Relaxed structures from a DFT study of the coincidence interface of Si-terminated CoSi2(111) with N-terminated WC-type TaN(0001)

They can include metastable forms and reference structures, such as a clean host or a free molecule. Learned potentials proposed many of the starting structures, and made any amorphous part.

A periodic cell (Co35N48Si70Ta36), relaxed in r2SCAN with the first 45 atoms held:
189
Lattice="9.3964 3.255 0 -7.5171 6.51 0 -0.7754 0.2275 25.0582" pbc="T T T"
Si 0.861 7.346 0.334
Si -3.466 7.279 0.618
Si 2.422 3.966 0.769
Si 0.187 0.667 0.986
Si -1.432 3.846 1.134
Si 6.089 4.247 1.101
Si 4.455 7.207 1.055
Co -1.437 6.155 1.4
Co 4.264 2.819 1.543
Co -5.288 6.268 1.452
Co 2.525 6.078 1.59
Co 0.179 9.181 1.581
Co 0.552 2.788 1.687
Co -3.235 3.007 2.199
Si 0.501 5.04 2.328
Si -3.313 5.259 2.307
Si 2.298 8.257 2.32
Si -1.383 1.696 2.488
Si 2.4 1.801 2.473
Si 4.255 4.957 2.511
Si -1.538 8.16 2.508
Ta 1.243 6.477 23.141
Ta 0.317 9.251 23.129
Ta 0.34 1.654 23.246
Ta -2.516 2.176 23.236
Ta 5.021 3.206 23.25
Ta 2.19 3.766 23.246
Ta -3.502 4.877 23.248
Ta -6.312 5.417 23.231
Ta 4.037 5.917 23.246
Ta -1.62 7.061 23.191
Ta -4.402 7.584 23.167
Ta -0.641 4.386 23.258
N 1.466 8.096 24.409
N -1.221 1.073 24.463
N -2.223 3.815 24.503
N -5.101 4.271 24.503
N 5.325 4.849 24.496
N -0.349 6.086 24.515
N 3.455 2.626 24.617
N 0.604 3.313 24.645
N 2.375 5.402 24.602
N -3.159 6.54 24.597
N -5.903 7.038 24.574
N -1.121 8.677 24.565
Si -1.387 6.022 3.835
Si -5.215 6.06 3.841
Si 4.201 2.784 3.942
Si 2.337 6.043 3.882
Si 0.405 9.247 3.896
Si 0.467 2.77 3.957
Si 6.06 5.918 4.304
Co -3.296 4.906 4.544
Co 0.454 4.951 4.632
Co 2.321 8.216 4.615
Co -1.408 1.628 4.749
Co 2.345 1.664 4.717
Co -1.466 8.157 4.72
Co 4.151 4.911 4.786
Si 0.453 7.11 5.431
Si 0.478 0.584 5.51
Si 2.283 3.829 5.515
Si -1.397 3.85 5.481
Si -3.324 7.059 5.478
Si 4.172 7.138 5.478
Si 6.071 3.782 5.557
Si -3.307 4.911 6.938
Si 2.313 1.667 7.019
Si 0.446 4.914 6.968
Si -1.451 8.177 7.023
Si 2.338 8.204 6.966
Si -1.443 1.63 7.051
Si 4.174 4.916 7.07
Co 0.475 7.101 7.705
Co 0.452 0.587 7.832
Co -1.432 3.799 7.772
Co 2.29 3.817 7.82
Co 6.048 3.833 7.847
Co -3.343 7.076 7.767
Co 4.219 7.122 7.766
Si -1.415 6.01 8.391
Si 2.332 6.015 8.516
Si 0.436 9.257 8.532
Si -3.328 2.744 8.598
Si 0.443 2.731 8.634
Si 4.175 2.743 8.599
Si -5.211 6.008 8.607
Si -1.417 3.754 10.047
Si 0.498 7.132 9.991
Si 4.174 7.088 10.042
Si -3.374 7.151 10.043
Si 0.432 0.586 10.132
Si 2.32 3.796 10.096
Si 6.035 3.836 10.134
Co -1.409 6.048 10.622
Co 2.37 5.99 10.824
Co 0.424 9.257 10.834
Co 4.145 2.734 10.984
Co -3.366 2.763 10.993
Co -5.231 5.985 11.012
Co 0.439 2.74 11.083
Si -3.23 4.987 11.172
Si 0.435 4.996 11.321
Si -1.468 8.13 11.595
Si -1.478 1.603 11.706
Si 2.241 8.1 11.678
Si 2.322 1.631 11.811
Si 4.14 4.869 11.753
Si -1.514 5.855 12.898
Si 2.234 5.834 13.111
Si 0.326 9.14 13.054
Si 5.991 5.717 13.24
Si 4.153 2.661 13.281
Co -3.523 4.74 13.264
Si -5.478 6.008 13.265
Si 0.427 2.321 13.361
Co 0.327 4.531 13.432
Co -1.45 7.981 13.906
Co -1.532 1.402 14.041
Co 1.978 7.925 14.026
Co 4.082 4.931 14.252
Co 2.426 1.535 14.383
Si -1.71 3.757 14.411
Si -3.275 6.656 14.43
Si 0.186 6.473 14.52
Si 4.143 7.172 14.483
Si 5.993 3.625 14.821
Si 1.883 3.832 15.031
Si -7.465 6.62 15.119
N -1.292 8.748 15.946
N -1.214 1.056 16.016
N 5.286 4.772 15.994
N -6.06 7.091 16.032
N 1.605 8.253 16.001
N 3.225 2.703 16.055
N -2.141 3.815 16.086
N -5.026 4.306 16.13
N 2.461 5.263 16.066
N -0.286 6.019 16.111
N -3.157 6.471 16.118
N 0.652 3.302 16.213
Ta -2.52 2.157 17.342
Ta 0.287 1.673 17.438
Ta 4.932 3.209 17.375
Ta -0.629 4.371 17.404
Ta -3.456 4.859 17.377
Ta -6.253 5.412 17.405
Ta 4.06 5.908 17.363
Ta 1.281 6.54 17.354
Ta -1.587 7.078 17.352
Ta -4.442 7.587 17.361
Ta 0.276 9.216 17.364
Ta 2.171 3.785 17.544
N -0.319 5.984 18.847
N -3.151 6.502 18.841
N 1.558 8.141 18.847
N -1.281 8.68 18.842
N -1.284 1.091 18.86
N 3.427 2.683 18.902
N 0.597 3.263 18.936
N -2.208 3.786 18.856
N -5.024 4.315 18.858
N 5.303 4.864 18.85
N 2.505 5.436 18.892
N -5.976 7.057 18.877
Ta 0.289 1.629 20.326
Ta -2.527 2.171 20.3
Ta 4.997 3.249 20.304
Ta -0.654 4.344 20.321
Ta -3.465 4.871 20.303
Ta -6.278 5.418 20.298
Ta 4.063 5.959 20.311
Ta 1.237 6.511 20.279
Ta -1.588 7.049 20.276
Ta -4.403 7.579 20.295
Ta 0.294 9.225 20.27
Ta 2.177 3.793 20.352
N -1.262 1.104 21.728
N 2.494 5.41 21.739
N -0.341 5.976 21.716
N -3.156 6.493 21.726
N -5.978 7.042 21.743
N 1.551 8.134 21.69
N -1.268 8.674 21.711
N 3.443 2.703 21.751
N 0.606 3.268 21.773
N -2.216 3.806 21.764
N -5.042 4.327 21.755
N 5.313 4.865 21.758

A slab (Co35N48Si70Ta36), relaxed in r2SCAN with the first 45 atoms held:
189
Lattice="9.3964 3.255 0 -7.5171 6.51 0 0 0 37.2313" pbc="T T F"
Ta 7.834 2.741 13.683
Ta 1.243 6.477 13.695
Ta -1.62 7.061 13.745
Ta -4.402 7.584 13.721
Ta 0.34 1.654 13.8
Ta 5.021 3.205 13.803
Ta 2.19 3.766 13.8
Ta -0.641 4.386 13.812
Ta -3.502 4.877 13.802
Ta 6.881 5.431 13.789
Ta 4.037 5.917 13.8
Ta 3.085 8.673 13.785
N -1.221 1.073 15.017
N 5.325 4.849 15.05
N 1.466 8.096 14.963
N -2.223 3.815 15.057
N -0.349 6.086 15.068
N -5.903 7.038 15.127
N 4.295 7.526 15.057
N -1.121 8.677 15.118
N 3.455 2.626 15.171
N 0.604 3.313 15.199
N 2.375 5.402 15.156
N -3.159 6.54 15.151
Si 0.085 7.573 15.946
Si -4.241 7.507 16.23
Si 1.646 4.193 16.381
Si -0.588 0.895 16.598
Si -2.207 4.074 16.746
Si 5.314 4.475 16.713
Si 3.679 7.435 16.667
Co -2.213 6.383 17.012
Co -6.064 6.495 17.064
Co 6.92 2.899 17.193
Co 3.489 3.047 17.155
Co 1.75 6.306 17.201
Co -0.223 3.015 17.299
Co 5.386 6.49 17.811
Si -0.274 5.268 17.94
Si -4.089 5.486 17.919
Si 1.522 8.485 17.932
Si -2.158 1.924 18.1
Si 5.203 1.877 18.119
Si 1.625 2.029 18.085
Si 3.479 5.184 18.123
N 1.543 0.539 6.81
N 6.244 2.164 6.802
N 3.429 2.707 6.813
N 0.61 3.254 6.819
N -2.209 3.795 6.822
N 8.125 4.341 6.811
N 5.309 4.878 6.821
N 2.493 5.419 6.812
N -0.332 5.961 6.805
N -3.154 6.502 6.81
N 4.366 7.59 6.818
N 1.547 8.134 6.798
Ta 3.111 1.079 7.876
Ta 0.294 1.627 7.884
Ta 7.811 2.71 7.862
Ta 4.994 3.25 7.882
Ta 2.177 3.794 7.885
Ta -0.645 4.337 7.889
Ta -3.465 4.876 7.89
Ta 6.874 5.424 7.892
Ta 4.057 5.962 7.89
Ta 1.236 6.504 7.864
Ta -1.587 7.046 7.869
Ta 3.112 8.675 7.875
N 1.546 0.54 9.442
N 6.243 2.167 9.431
N 3.429 2.709 9.446
N 8.127 4.348 9.442
N 2.493 5.415 9.443
N -0.334 5.958 9.435
N -3.154 6.501 9.441
N 4.368 7.586 9.45
N 1.55 8.133 9.426
N 0.609 3.254 9.452
N -2.212 3.795 9.455
N 5.308 4.879 9.454
Ta 7.815 2.715 10.834
Ta 1.236 6.502 10.838
Ta -1.587 7.047 10.847
Ta 3.113 1.078 10.851
Ta 0.297 1.63 10.868
Ta 4.996 3.252 10.865
Ta 2.177 3.791 10.869
Ta -0.647 4.337 10.874
Ta -3.468 4.873 10.874
Ta 6.873 5.427 10.876
Ta 4.056 5.958 10.875
Ta 3.114 8.674 10.856
N 1.54 0.534 12.299
N -1.255 1.105 12.289
N 6.25 2.165 12.274
N 3.439 2.707 12.304
N 0.613 3.267 12.322
N -2.214 3.808 12.328
N 5.312 4.867 12.322
N 2.49 5.402 12.294
N -0.341 5.971 12.277
N -3.158 6.495 12.29
N 4.35 7.582 12.318
N 1.55 8.13 12.251
Si -2.167 6.251 19.447
Si 3.428 3.011 19.547
Si 7.143 2.968 19.508
Si -6 6.289 19.45
Si 1.559 6.27 19.49
Si -0.304 3.005 19.564
Si 5.277 6.146 19.913
Co -4.085 5.132 20.159
Co 1.534 8.439 20.23
Co 1.574 1.895 20.329
Co 5.276 1.872 20.338
Co -0.324 5.186 20.253
Co 3.376 5.136 20.394
Co 7.211 5.126 20.356
Si -0.299 0.813 21.092
Si 5.299 4.01 21.15
Si -2.176 4.093 21.08
Si 1.505 4.062 21.113
Si -4.1 7.286 21.088
Si -0.329 7.337 21.075
Si 3.384 7.363 21.08
Si 1.546 1.897 22.633
Si 5.299 1.886 22.643
Si -4.094 5.149 22.554
Si -0.334 5.167 22.595
Si 1.54 8.42 22.583
Si 3.409 5.147 22.675
Si 7.179 5.146 22.657
Co -0.336 0.81 23.386
Co -2.22 4.08 23.364
Co 1.526 4.068 23.405
Co 5.294 4.061 23.422
Co -4.097 7.297 23.377
Co -0.322 7.33 23.373
Co 3.424 7.342 23.367
Si -0.35 2.984 24.149
Si -5.979 6.24 24.147
Si -2.205 6.241 24.136
Si 1.549 6.247 24.146
Si 5.3 6.249 24.142
Si 3.409 2.965 24.153
Si 7.185 2.98 24.155
Si -0.339 0.816 25.692
Si -2.216 4.071 25.68
Si 1.54 4.069 25.703
Si 5.301 4.066 25.715
Si -4.096 7.324 25.688
Si -0.332 7.326 25.684
Si 3.422 7.328 25.682
Co -0.341 2.985 26.448
Co -5.976 6.243 26.445
Co -2.212 6.242 26.436
Co 1.545 6.243 26.445
Co 5.302 6.242 26.444
Co 3.416 2.981 26.453
Co 7.183 2.981 26.455
Si 1.538 1.899 27.237
Si 5.301 1.899 27.234
Si -4.094 5.157 27.219
Si -0.335 5.156 27.229
Si 3.422 5.155 27.231
Si 7.179 5.155 27.231
Si 1.546 8.41 27.235
Si -2.214 6.241 28.745
Si 1.545 6.241 28.75
Si -0.337 2.986 28.751
Si 3.421 2.985 28.754
Si 7.181 2.985 28.756
Si -5.976 6.242 28.75
Si 5.302 6.241 28.751
Co 1.54 1.901 29.523
Co 5.301 1.898 29.52
Co -4.094 5.158 29.504
Co -0.335 5.158 29.515
Co 3.425 5.157 29.518
Co 7.18 5.157 29.517
Co 1.544 8.41 29.521
Si -0.339 0.815 30.175
Si -2.216 4.074 30.164
Si 1.544 4.072 30.172
Si 5.302 4.069 30.172
Si -4.096 7.325 30.169
Si -0.337 7.326 30.173
Si 3.425 7.326 30.167

A slab (Co35N48Si70Ta36), relaxed in r2SCAN with the first 45 atoms held:
189
Lattice="9.3964 3.255 0 -7.5171 6.51 0 0 0 36.9725" pbc="T T F"
Ta 7.834 2.741 16.732
Ta 1.243 6.477 16.743
Ta 0.34 1.654 16.849
Ta 2.19 3.766 16.848
Ta 6.881 5.431 16.838
Ta 4.037 5.917 16.849
Ta -1.62 7.061 16.794
Ta -4.402 7.584 16.769
Ta 3.085 8.673 16.834
Ta 5.021 3.205 16.852
Ta -0.641 4.386 16.86
Ta -3.502 4.877 16.851
N 1.466 8.096 18.012
N -1.221 1.073 18.066
N -2.223 3.815 18.106
N 5.325 4.849 18.098
N -0.349 6.086 18.117
N 4.295 7.526 18.105
N 3.455 2.626 18.219
N 0.604 3.313 18.248
N 2.375 5.402 18.204
N -3.159 6.54 18.199
N -5.903 7.038 18.176
N -1.121 8.677 18.167
Si 0.085 7.573 18.995
Si -4.241 7.507 19.279
Si 1.646 4.193 19.429
Si -0.588 0.895 19.647
Si 3.679 7.435 19.715
Si -2.207 4.074 19.795
Si 5.314 4.475 19.762
Co -2.213 6.383 20.061
Co -6.064 6.495 20.113
Co 6.92 2.899 20.242
Co 3.489 3.047 20.203
Co -0.223 3.015 20.348
Co 1.75 6.306 20.25
Co 5.386 6.49 20.86
Si -0.274 5.268 20.988
Si -4.089 5.486 20.968
Si 1.522 8.485 20.98
Si -2.158 1.924 21.149
Si 1.625 2.029 21.134
Si 5.203 1.877 21.168
Si 3.479 5.184 21.172
Si -5.599 5.697 6.443
Si -1.76 5.959 6.561
Co -3.604 4.673 6.684
Si 2.09 5.875 6.733
Co 0.139 4.73 6.842
Si 5.747 5.675 6.832
Si 0.188 2.518 6.875
Si -0.076 8.937 6.899
Co 1.891 7.971 7.532
Co 7.711 4.563 7.628
Co 1.689 1.007 7.696
Si -1.837 3.698 7.913
Si -3.697 6.567 7.949
Si 4.099 7.204 8.041
Co -1.798 7.921 7.961
Si 3.472 2.551 8.07
Co 3.836 5.001 8.052
Si 0.035 6.594 8.076
Si 5.801 3.668 8.401
Si 1.534 4.112 8.472
Si -0.033 0.079 8.801
N 1.469 0.565 9.642
N -2.151 3.806 9.635
N 8.155 4.322 9.621
N 2.434 5.274 9.615
N -3.241 6.514 9.638
N 1.593 8.236 9.573
N 6.202 2.252 9.652
N 0.668 3.29 9.747
N 5.261 4.771 9.669
N -0.274 6.026 9.691
N 4.346 7.584 9.702
N 3.423 2.651 9.824
Ta -3.454 4.859 10.933
Ta 6.884 5.423 10.949
Ta -1.595 7.07 10.941
Ta 0.292 1.672 11.025
Ta 7.792 2.712 10.991
Ta -0.635 4.368 10.967
Ta 4.045 5.927 10.966
Ta 1.262 6.541 10.955
Ta -4.436 7.556 11.019
Ta 3.131 8.662 11.001
Ta 4.97 3.232 11.079
Ta 2.191 3.774 11.093
N -2.205 3.794 12.44
N -0.324 5.98 12.434
N -3.149 6.492 12.442
N 4.374 7.571 12.449
N 1.531 0.539 12.488
N 3.429 2.691 12.52
N 0.601 3.267 12.506
N 8.116 4.353 12.466
N 5.309 4.886 12.474
N 2.499 5.428 12.476
N 1.55 8.138 12.457
N -1.273 8.666 12.473
Ta 0.292 1.632 13.922
Ta 7.814 2.715 13.882
Ta 4.998 3.252 13.932
Ta 2.175 3.793 13.94
Ta -0.651 4.343 13.908
Ta -3.465 4.87 13.895
Ta 6.873 5.432 13.904
Ta 4.059 5.961 13.913
Ta 1.235 6.506 13.876
Ta -1.587 7.043 13.881
Ta -4.406 7.578 13.906
Ta 3.115 8.67 13.9
N 1.537 0.532 15.346
N -1.259 1.107 15.331
N 2.493 5.408 15.339
N -0.341 5.972 15.316
N -3.156 6.49 15.328
N 1.552 8.132 15.293
N -1.266 8.671 15.32
N 3.438 2.705 15.356
N 0.607 3.269 15.369
N -2.215 3.809 15.361
N 5.313 4.87 15.365
N 4.354 7.582 15.355
Si -2.166 6.246 22.501
Si -5.995 6.284 22.505
Si 1.562 6.263 22.547
Si -0.303 2.998 22.622
Si 3.431 3.007 22.607
Si 7.148 2.964 22.563
Si 5.286 6.142 22.961
Co -4.082 5.128 23.193
Co -0.324 5.181 23.294
Co 1.54 8.434 23.272
Co 1.579 1.889 23.377
Co 5.28 1.866 23.386
Co 3.38 5.133 23.444
Co 7.218 5.118 23.405
Si -0.293 0.807 24.139
Si -2.177 4.088 24.133
Si -4.094 7.272 24.131
Si -0.323 7.331 24.12
Si 3.393 7.361 24.132
Si 5.305 4.007 24.2
Si 1.505 4.059 24.155
Si -4.087 5.142 25.593
Si -0.332 5.161 25.644
Si 1.551 8.412 25.631
Si 1.549 1.891 25.69
Si 5.307 1.881 25.7
Si 3.421 5.141 25.733
Si 7.181 5.141 25.713
Co -0.332 0.803 26.431
Co -2.215 4.074 26.411
Co 1.533 4.064 26.446
Co -4.091 7.29 26.418
Co -0.314 7.324 26.417
Co 3.435 7.336 26.413
Co 5.3 4.054 26.471
Si -0.346 2.98 27.219
Si 3.416 2.958 27.222
Si 7.19 2.973 27.231
Si -5.974 6.233 27.22
Si -2.199 6.233 27.207
Si 1.558 6.243 27.218
Si 5.308 6.243 27.23
Si -0.332 0.805 28.74
Si -2.214 4.064 28.721
Si 1.543 4.064 28.747
Si -4.087 7.314 28.731
Si -0.325 7.32 28.728
Si 3.432 7.321 28.724
Si 5.308 4.063 28.761
Co -0.338 2.976 29.504
Co 3.421 2.973 29.507
Co 7.191 2.974 29.518
Co -5.965 6.235 29.504
Co -2.205 6.236 29.493
Co 1.551 6.236 29.504
Co 5.307 6.237 29.521
Si 1.542 1.892 30.161
Si 5.305 1.891 30.159
Si -4.084 5.149 30.172
Si -0.332 5.147 30.158
Si 7.184 5.149 30.172
Si 3.427 5.151 30.163
Si 1.557 8.402 30.169

A slab (Co35N48Si70Ta36, net moment 1.1 μB), relaxed in r2SCAN with the first 45 atoms held:
189
Lattice="9.3964 3.255 0 -7.5171 6.51 0 0 0 36.9725" pbc="T T F"
Ta 7.834 2.741 16.732
Ta 1.243 6.477 16.743
Ta 0.34 1.654 16.849
Ta 2.19 3.766 16.848
Ta 6.881 5.431 16.838
Ta 4.037 5.917 16.849
Ta -1.62 7.061 16.794
Ta -4.402 7.584 16.769
Ta 3.085 8.673 16.834
Ta 5.021 3.205 16.852
Ta -0.641 4.386 16.86
Ta -3.502 4.877 16.851
N 1.466 8.096 18.012
N -1.221 1.073 18.066
N -2.223 3.815 18.106
N 5.325 4.849 18.098
N -0.349 6.086 18.117
N 4.295 7.526 18.105
N 3.455 2.626 18.219
N 0.604 3.313 18.248
N 2.375 5.402 18.204
N -3.159 6.54 18.199
N -5.903 7.038 18.176
N -1.121 8.677 18.167
Si 0.085 7.573 18.995
Si -4.241 7.507 19.279
Si 1.646 4.193 19.429
Si -0.588 0.895 19.647
Si 3.679 7.435 19.715
Si -2.207 4.074 19.795
Si 5.314 4.475 19.762
Co -2.213 6.383 20.061
Co -6.064 6.495 20.113
Co 6.92 2.899 20.242
Co 3.489 3.047 20.203
Co -0.223 3.015 20.348
Co 1.75 6.306 20.25
Co 5.386 6.49 20.86
Si -0.274 5.268 20.988
Si -4.089 5.486 20.968
Si 1.522 8.485 20.98
Si -2.158 1.924 21.149
Si 1.625 2.029 21.134
Si 5.203 1.877 21.168
Si 3.479 5.184 21.172
Si -5.588 5.662 6.416
Si -1.756 5.962 6.566
Co -3.592 4.664 6.673
Si 2.098 5.892 6.739
Co 0.149 4.75 6.836
Si 5.732 5.67 6.831
Si 0.168 2.553 6.879
Si -0.096 8.917 6.883
Co 1.896 8.001 7.517
Co 7.718 4.56 7.587
Co 1.682 1.007 7.654
Si -1.843 3.697 7.91
Si -3.704 6.56 7.941
Si 4.098 7.208 8.042
Co -1.807 7.916 7.962
Si 3.487 2.56 8.072
Co 3.837 5.004 8.051
Si 0.04 6.603 8.078
Si 5.804 3.664 8.402
Si 1.538 4.121 8.472
Si -0.025 0.082 8.817
N 1.467 0.567 9.648
N -2.151 3.803 9.632
N 8.158 4.32 9.623
N 2.437 5.278 9.615
N -3.244 6.514 9.631
N 1.592 8.236 9.576
N 6.204 2.253 9.653
N 0.67 3.29 9.743
N 5.267 4.77 9.668
N -0.272 6.029 9.69
N 4.348 7.585 9.701
N 3.42 2.651 9.824
Ta -3.452 4.858 10.931
Ta 6.886 5.423 10.949
Ta -1.596 7.069 10.939
Ta 0.292 1.674 11.028
Ta 7.791 2.711 10.992
Ta -0.633 4.369 10.965
Ta 4.046 5.926 10.965
Ta 1.263 6.541 10.957
Ta -4.438 7.556 11.017
Ta 3.132 8.661 11.004
Ta 4.97 3.232 11.079
Ta 2.192 3.774 11.093
N -2.204 3.794 12.44
N -0.324 5.98 12.434
N -3.149 6.492 12.44
N 4.375 7.57 12.448
N 1.531 0.539 12.489
N 3.428 2.69 12.52
N 0.602 3.269 12.506
N 8.117 4.353 12.468
N 5.309 4.886 12.474
N 2.5 5.428 12.476
N 1.55 8.138 12.459
N -1.274 8.665 12.473
Ta 0.292 1.632 13.923
Ta 7.814 2.715 13.883
Ta 4.998 3.251 13.932
Ta 2.175 3.793 13.939
Ta -0.651 4.343 13.908
Ta -3.465 4.87 13.894
Ta 6.873 5.432 13.904
Ta 4.06 5.961 13.913
Ta 1.236 6.506 13.877
Ta -1.587 7.043 13.881
Ta -4.406 7.577 13.906
Ta 3.115 8.67 13.901
N -1.259 1.107 15.331
N 2.493 5.408 15.339
N -0.341 5.972 15.316
N -3.156 6.49 15.328
N -5.98 7.042 15.346
N 1.552 8.132 15.293
N -1.266 8.671 15.32
N 3.438 2.705 15.356
N 0.607 3.27 15.369
N -2.215 3.809 15.361
N 5.313 4.87 15.365
N 4.354 7.582 15.355
Si -2.166 6.246 22.501
Si -5.995 6.283 22.505
Si 1.563 6.263 22.547
Si -0.303 2.998 22.622
Si 3.431 3.007 22.607
Si 7.148 2.964 22.563
Si 5.286 6.142 22.961
Co -4.081 5.128 23.193
Co -0.323 5.181 23.294
Co 1.54 8.434 23.272
Co 1.579 1.889 23.377
Co 5.28 1.866 23.386
Co 3.38 5.133 23.444
Co 7.218 5.118 23.405
Si -0.293 0.807 24.139
Si -2.177 4.088 24.133
Si -4.094 7.272 24.131
Si -0.323 7.331 24.121
Si 3.393 7.362 24.132
Si 5.306 4.007 24.2
Si 1.505 4.058 24.156
Si -4.087 5.142 25.593
Si -0.332 5.161 25.644
Si 1.551 8.412 25.631
Si 1.549 1.891 25.69
Si 5.307 1.881 25.7
Si 3.421 5.141 25.733
Si 7.182 5.141 25.713
Co -0.332 0.803 26.431
Co -2.215 4.074 26.411
Co 1.533 4.064 26.446
Co -4.091 7.29 26.418
Co -0.314 7.324 26.417
Co 3.435 7.336 26.413
Co 5.3 4.054 26.471
Si -0.346 2.98 27.219
Si 3.416 2.958 27.222
Si 7.19 2.973 27.231
Si -5.973 6.233 27.22
Si -2.199 6.233 27.207
Si 1.558 6.243 27.218
Si 5.308 6.243 27.23
Si -0.332 0.805 28.74
Si -2.214 4.064 28.721
Si 1.544 4.063 28.747
Si -4.087 7.314 28.731
Si -0.325 7.32 28.728
Si 3.432 7.321 28.724
Si 5.308 4.063 28.761
Co -0.338 2.976 29.505
Co 3.421 2.973 29.508
Co 7.191 2.974 29.518
Co -5.965 6.235 29.504
Co -2.204 6.236 29.493
Co 1.551 6.236 29.504
Co 5.307 6.237 29.521
Si 1.543 1.892 30.161
Si 5.305 1.891 30.158
Si -4.084 5.149 30.172
Si -0.332 5.147 30.158
Si 7.184 5.15 30.173
Si 3.427 5.15 30.163
Si 1.557 8.402 30.169

A slab (Co35N48Si70Ta36), relaxed in r2SCAN with the first 45 atoms held:
189
Lattice="9.3964 3.255 0 -7.5171 6.51 0 0 0 36.7939" pbc="T T F"
Ta 7.834 2.741 13.683
Ta 1.243 6.477 13.695
Ta -1.62 7.061 13.745
Ta -4.402 7.584 13.721
Ta 0.34 1.654 13.8
Ta 5.021 3.205 13.803
Ta 2.19 3.766 13.8
Ta -0.641 4.386 13.812
Ta -3.502 4.877 13.802
Ta 6.881 5.431 13.789
Ta 4.037 5.917 13.8
Ta 3.085 8.673 13.785
N -1.221 1.073 15.017
N 5.325 4.849 15.05
N 1.466 8.096 14.963
N -2.223 3.815 15.057
N -0.349 6.086 15.068
N -5.903 7.038 15.127
N 4.295 7.526 15.057
N -1.121 8.677 15.118
N 3.455 2.626 15.171
N 0.604 3.313 15.199
N 2.375 5.402 15.156
N -3.159 6.54 15.151
Si 0.085 7.573 15.946
Si -4.241 7.507 16.23
Si 1.646 4.193 16.381
Si -0.588 0.895 16.598
Si -2.207 4.074 16.746
Si 5.314 4.475 16.713
Si 3.679 7.435 16.667
Co -2.213 6.383 17.012
Co -6.064 6.495 17.064
Co 6.92 2.899 17.193
Co 3.489 3.047 17.155
Co 1.75 6.306 17.201
Co -0.223 3.015 17.299
Co 5.386 6.49 17.811
Si -0.274 5.268 17.94
Si -4.089 5.486 17.919
Si 1.522 8.485 17.932
Si -2.158 1.924 18.1
Si 5.203 1.877 18.119
Si 1.625 2.029 18.085
Si 3.479 5.184 18.123
N 1.544 0.539 6.81
N 6.244 2.163 6.802
N 3.429 2.707 6.813
N 0.611 3.253 6.819
N -2.209 3.794 6.822
N 8.126 4.34 6.811
N 5.309 4.877 6.821
N 2.494 5.419 6.811
N -0.331 5.961 6.805
N -3.154 6.502 6.81
N 4.366 7.589 6.817
N 1.548 8.133 6.798
Ta 3.111 1.079 7.875
Ta 0.294 1.627 7.884
Ta 7.811 2.71 7.862
Ta 4.994 3.25 7.882
Ta 2.177 3.793 7.884
Ta -0.644 4.337 7.889
Ta -3.465 4.875 7.89
Ta 6.874 5.423 7.892
Ta 4.058 5.961 7.89
Ta 1.237 6.504 7.864
Ta -1.587 7.045 7.869
Ta 3.113 8.675 7.875
N 1.546 0.54 9.441
N 6.243 2.167 9.431
N 3.429 2.709 9.445
N 8.127 4.347 9.442
N 2.493 5.414 9.443
N -0.334 5.958 9.435
N -3.154 6.5 9.441
N 4.368 7.586 9.45
N 1.551 8.133 9.426
N 0.609 3.254 9.452
N -2.212 3.794 9.455
N 5.308 4.878 9.454
Ta 7.815 2.714 10.834
Ta 1.236 6.502 10.838
Ta -1.587 7.047 10.847
Ta 3.113 1.078 10.851
Ta 0.297 1.63 10.868
Ta 4.996 3.252 10.865
Ta 2.177 3.791 10.869
Ta -0.647 4.336 10.874
Ta -3.468 4.873 10.874
Ta 6.873 5.427 10.876
Ta 4.056 5.958 10.875
Ta 3.114 8.674 10.856
N 1.54 0.534 12.299
N -1.255 1.105 12.289
N 6.25 2.165 12.274
N 3.439 2.707 12.304
N 0.613 3.267 12.322
N -2.214 3.808 12.328
N 5.312 4.867 12.322
N 2.49 5.401 12.294
N -0.341 5.971 12.277
N -3.158 6.495 12.29
N 4.35 7.582 12.318
N 1.55 8.13 12.25
Si -2.166 6.254 19.447
Si 3.429 3.014 19.547
Si 7.144 2.971 19.508
Si -5.998 6.292 19.45
Si 1.56 6.273 19.49
Si -0.303 3.009 19.563
Si 5.279 6.15 19.913
Co -4.083 5.136 20.16
Co 1.536 8.443 20.23
Co 1.575 1.899 20.329
Co 5.278 1.876 20.338
Co -0.323 5.191 20.253
Co 3.378 5.14 20.393
Co 7.212 5.13 20.355
Si -0.297 0.818 21.091
Si 5.301 4.014 21.149
Si -2.175 4.097 21.079
Si 1.507 4.067 21.112
Si -4.098 7.291 21.087
Si -0.327 7.342 21.075
Si 3.386 7.367 21.08
Si 1.549 1.904 22.632
Si 5.302 1.892 22.643
Si -4.092 5.156 22.554
Si -0.332 5.174 22.595
Si 1.542 8.426 22.582
Si 3.412 5.154 22.674
Si 7.182 5.153 22.656
Co -0.333 0.817 23.384
Co -2.217 4.087 23.364
Co 1.528 4.075 23.403
Co 5.297 4.068 23.421
Co -4.094 7.303 23.376
Co -0.32 7.337 23.373
Co 3.427 7.349 23.366
Si -0.347 2.991 24.148
Si -5.976 6.247 24.146
Si -2.202 6.248 24.136
Si 1.551 6.254 24.145
Si 5.303 6.256 24.141
Si 3.412 2.972 24.152
Si 7.188 2.987 24.154
Si -0.336 0.824 25.691
Si -2.213 4.079 25.68
Si 1.542 4.078 25.702
Si 5.303 4.074 25.714
Si -4.093 7.333 25.687
Si -0.33 7.334 25.684
Si 3.425 7.337 25.682
Co -0.338 2.993 26.446
Co -5.973 6.251 26.444
Co -2.21 6.25 26.437
Co 1.547 6.251 26.444
Co 5.304 6.251 26.443
Co 3.419 2.989 26.452
Co 7.186 2.99 26.454
Si 1.541 1.908 27.236
Si 5.303 1.908 27.233
Si -4.091 5.166 27.22
Si -0.333 5.165 27.229
Si 3.424 5.164 27.23
Si 7.182 5.163 27.23
Si 1.549 8.419 27.234
Si -5.973 6.252 28.75
Si -2.212 6.251 28.745
Si 1.547 6.251 28.749
Si -0.335 2.996 28.75
Si 3.423 2.995 28.753
Si 7.184 2.994 28.755
Si 5.304 6.251 28.75
Co 1.543 1.91 29.522
Co 5.304 1.908 29.519
Co -4.091 5.167 29.505
Co -0.333 5.167 29.515
Co 3.426 5.166 29.516
Co 7.182 5.165 29.515
Co 1.546 8.42 29.519
Si -0.336 0.825 30.174
Si -2.213 4.082 30.164
Si 1.546 4.081 30.171
Si 5.303 4.079 30.17
Si -4.094 7.335 30.169
Si -0.334 7.335 30.172
Si 3.427 7.336 30.166
